Relaxed structures from a DFT study of Al on Si's site next to C on Si's site in SiO2 (P3221)

They can include metastable forms, forms that only their symmetry keeps from distorting, and reference structures, such as a clean host or a free molecule. Many lattices were held, and may come from another functional. Learned potentials proposed many of the starting structures, and made any amorphous part.

A supercell with the defect (1 Al, 1 C, 96 O and 46 Si atoms, charge -1), relaxed in r2SCAN:
144
Lattice="-12.2981 4.2602 0 -2.4596 -12.7805 0 7.3788 4.2602 10.8321" pbc="T T T"
Si -6.094 -10.48 0.018
Si -8.555 -6.269 0.047
Si -6.071 -2.014 0.008
O -7.053 -6.089 0.621
O -2.15 -6.095 0.607
O -11.926 -5.846 0.609
O -9.524 -1.8 0.615
O -4.605 -1.767 0.627
O -11.986 2.49 0.636
O -7.098 2.577 0.61
O -4.669 -10.218 0.691
O -4.599 -6.933 1.008
O -2.193 -10.94 1.182
O -11.975 -2.525 1.184
O -7.06 -2.491 1.193
O -2.148 -2.477 1.167
O -9.523 1.77 1.153
O -4.659 1.784 1.157
O -9.519 -6.698 1.262
Si -6.008 -6.614 1.741
Si -3.623 -10.749 1.815
Si -1.153 -6.556 1.792
Si -11.036 -6.407 1.794
Si -8.537 -2.271 1.805
Si -3.609 -2.25 1.808
Si -10.98 2.006 1.802
Si -6.12 2.033 1.774
O -11.561 -7.81 2.433
O -11.493 0.617 2.449
O -6.668 0.636 2.364
O -6.55 -7.962 2.457
O -1.681 -7.92 2.464
O -9.044 -3.652 2.457
O -4.117 -3.629 2.466
O -1.746 0.654 2.454
O -5.886 -5.474 2.889
O -1.081 -5.406 2.935
O -3.607 -9.656 3.028
O -10.949 -5.348 3.043
O -8.499 -1.141 2.963
O -3.589 -1.128 2.965
O 1.387 -1.135 2.963
O -6.041 3.119 2.969
Si -7.538 -8.534 3.607
Si -2.631 -8.53 3.621
Si -5.057 -4.29 3.603
Si -0.159 -4.257 3.595
Si -7.535 0.003 3.569
Si -2.666 0.026 3.612
Si -9.989 4.294 3.591
Si -9.966 -4.233 3.655
O -8.459 -7.354 4.203
O -3.549 -7.36 4.249
O -1.111 -3.099 4.196
O -6.038 -3.182 4.261
O -10.797 -3.033 4.343
O -8.445 1.138 4.254
O -3.632 1.129 4.286
O 1.35 1.125 4.294
O -6.529 -0.627 4.664
O -9.031 3.651 4.737
O -1.689 -9.131 4.793
O -9.009 -4.862 4.796
O -4.145 -4.883 4.799
O 0.75 -4.843 4.8
O -1.732 -0.607 4.772
O -4.226 3.614 4.828
Si -8.514 -6.271 5.397
Si -3.616 -6.268 5.435
Si -6.063 -1.998 5.378
Si -1.189 -1.996 5.379
Si -8.56 2.261 5.411
Si 1.281 2.262 5.434
Si 1.35 -6.172 5.497
Si -3.716 2.222 5.473
O -7.049 -6.077 6.038
O -4.596 -1.787 6.015
O 0.266 -1.738 6.017
O -2.149 -6.031 6.06
O -7.143 2.478 6.146
O -2.254 2.465 6.114
O 2.739 2.497 6.084
O -9.548 -1.554 6.219
O 2.687 -2.52 6.516
O -7.073 6 6.544
O -4.604 -6.808 6.597
O 0.32 -6.729 6.618
O -2.156 -2.541 6.551
O -7.089 -2.369 6.561
O -4.719 1.688 6.628
O 0.257 1.779 6.588
Si -6.073 -6.571 7.23
Si -1.155 -6.525 7.235
Si -3.619 -2.314 7.198
Si 1.254 -2.249 7.188
Si -1.201 1.988 7.242
Si 3.789 2.033 7.219
Si -8.462 -2.039 7.337
Si -6.17 1.922 7.316
O -4.132 -3.719 7.79
O -1.676 -7.92 7.859
O 0.691 -3.599 7.865
O -6.698 0.509 7.919
O -1.678 0.593 7.89
O 3.281 0.676 7.926
O -4.167 4.823 7.857
O 3.302 -7.691 7.965
O 1.365 -1.101 8.317
O 3.92 3.217 8.306
O -6.023 -5.45 8.381
O -1.127 -5.412 8.406
O -3.528 -1.199 8.369
O -1.122 3.122 8.395
O 3.96 -5.204 8.531
O -6.047 3.061 8.459
Si 2.355 -8.433 9.034
Si -5.132 -4.226 8.981
Si -0.215 -4.244 9.042
Si -2.624 -0.046 9.039
Si 2.324 -0.021 9.027
C -7.488 0.072 9.026
Si -5.093 4.225 9.044
Si -0.164 4.257 9.025
O 3.955 -3.12 9.409
O -6.039 -3.039 9.487
O 1.358 -7.36 9.706
O -1.173 -3.135 9.712
O -3.566 1.112 9.656
O 1.381 1.094 9.713
O -6.009 5.395 9.675
O -1.077 5.42 9.663
O -6.734 -0.328 10.039
O 3.244 -0.734 10.142
O -4.199 -4.852 10.163
O 0.751 -4.848 10.185
O -1.669 -0.623 10.21
O -4.142 3.617 10.203
O 0.775 3.614 10.175
O 5.718 3.654 10.18
Si 3.823 -2.139 10.707
Al -6.112 -1.834 10.726
Si -3.618 2.223 10.827
Si 6.232 2.273 10.826
Si -1.179 6.569 10.802
